Relaxed crystal structures

Ba(OH)I (Pnma), relaxed in r2SCAN+rVV10:
{"group": "Pnma", "cell": {"a": 7.981, "b": 4.48, "c": 11.003}, "sites": [["Ba", "4c", 0.1884, 0.25, 0.0813], ["O", "4c", 0.3676, 0.25, 0.4646], ["H", "4c", 0.2851, 0.25, 0.4005], ["I", "4c", 0.4695, 0.25, 0.8195]]}

Sr(OH)I (Pnma), relaxed in r2SCAN+rVV10:
{"group": "Pnma", "cell": {"a": 7.693, "b": 4.233, "c": 10.653}, "sites": [["Sr", "4c", 0.1802, 0.25, 0.0787], ["O", "4c", 0.3674, 0.25, 0.4667], ["H", "4c", 0.2829, 0.25, 0.3998], ["I", "4c", 0.4745, 0.25, 0.8201]]}

Ca(OH)I (Pnma), relaxed in r2SCAN+rVV10:
{"group": "Pnma", "cell": {"a": 7.477, "b": 4.016, "c": 10.352}, "sites": [["Ca", "4c", 0.1683, 0.25, 0.0771], ["O", "4c", 0.3677, 0.25, 0.4709], ["H", "4c", 0.2807, 0.25, 0.4019], ["I", "4c", 0.4795, 0.25, 0.8198]]}

Ba(OH)Br (Pnma), relaxed in r2SCAN+rVV10:
{"group": "Pnma", "cell": {"a": 7.557, "b": 4.375, "c": 10.241}, "sites": [["Ba", "4c", 0.1959, 0.25, 0.0945], ["O", "4c", 0.3598, 0.25, 0.4591], ["H", "4c", 0.256, 0.25, 0.4043], ["Br", "4c", 0.468, 0.25, 0.8245]]}

Mg(OH)Br (Pnma), relaxed in r2SCAN+rVV10:
{"group": "Pnma", "cell": {"a": 5.993, "b": 3.499, "c": 11.216}, "sites": [["Mg", "4c", 0.2087, 0.25, 0.0111], ["O", "4c", 0.915, 0.25, 0.9171], ["H", "4c", 0.9217, 0.25, 0.831], ["Br", "4c", 0.5821, 0.25, 0.1417]]}

Ca(OH)I (Pnma), relaxed in r2SCAN+rVV10:
{"group": "Pnma", "cell": {"a": 7.05, "b": 4.143, "c": 11.232}, "sites": [["Ca", "4c", 0.1899, 0.25, 0.0446], ["O", "4c", 0.939, 0.25, 0.9115], ["H", "4c", 0.9748, 0.25, 0.8284], ["I", "4c", 0.6143, 0.25, 0.1494]]}

Mg(OH)I (Pnma), relaxed in r2SCAN+rVV10:
{"group": "Pnma", "cell": {"a": 6.262, "b": 3.703, "c": 12.038}, "sites": [["Mg", "4c", 0.1957, 0.25, 0.0141], ["O", "4c", 0.9164, 0.25, 0.9257], ["H", "4c", 0.9268, 0.25, 0.8454], ["I", "4c", 0.5805, 0.25, 0.1465]]}

Ca(OH)I (Pnma), relaxed in r2SCAN+rVV10:
{"group": "Pnma", "cell": {"a": 12.755, "b": 4.049, "c": 6.826}, "sites": [["Ca", "4c", 0.8886, 0.25, 0.0347], ["O", "4c", 0.0652, 0.25, 0.1086], ["H", "4c", 0.0808, 0.25, 0.2477], ["I", "4c", 0.1538, 0.25, 0.6111]]}

YO(OH) (Pnma), relaxed in r2SCAN+rVV10:
{"group": "Pnma", "cell": {"a": 11.119, "b": 3.62, "c": 4.263}, "sites": [["Y", "4c", 0.0994, 0.25, 0.2515], ["O", "4c", 0.0246, 0.25, 0.7569], ["O", "4c", 0.284, 0.25, 0.9824], ["H", "4c", 0.3327, 0.25, 0.1709]]}

LaO(OH) (Pnma), relaxed in r2SCAN+rVV10:
{"group": "Pnma", "cell": {"a": 12.011, "b": 3.934, "c": 4.427}, "sites": [["La", "4c", 0.1004, 0.25, 0.2536], ["O", "4c", 0.0198, 0.25, 0.7573], ["O", "4c", 0.2881, 0.25, 0.9967], ["H", "4c", 0.3336, 0.25, 0.1772]]}

ScO(OH) (Pnma), relaxed in r2SCAN+rVV10:
{"group": "Pnma", "cell": {"a": 4.021, "b": 3.243, "c": 12.868}, "sites": [["Sc", "4c", 0.2502, 0.25, 0.0742], ["O", "4c", 0.7512, 0.25, 0.0351], ["O", "4c", 0.7464, 0.25, 0.8196], ["H", "4c", 0.5696, 0.25, 0.766]]}
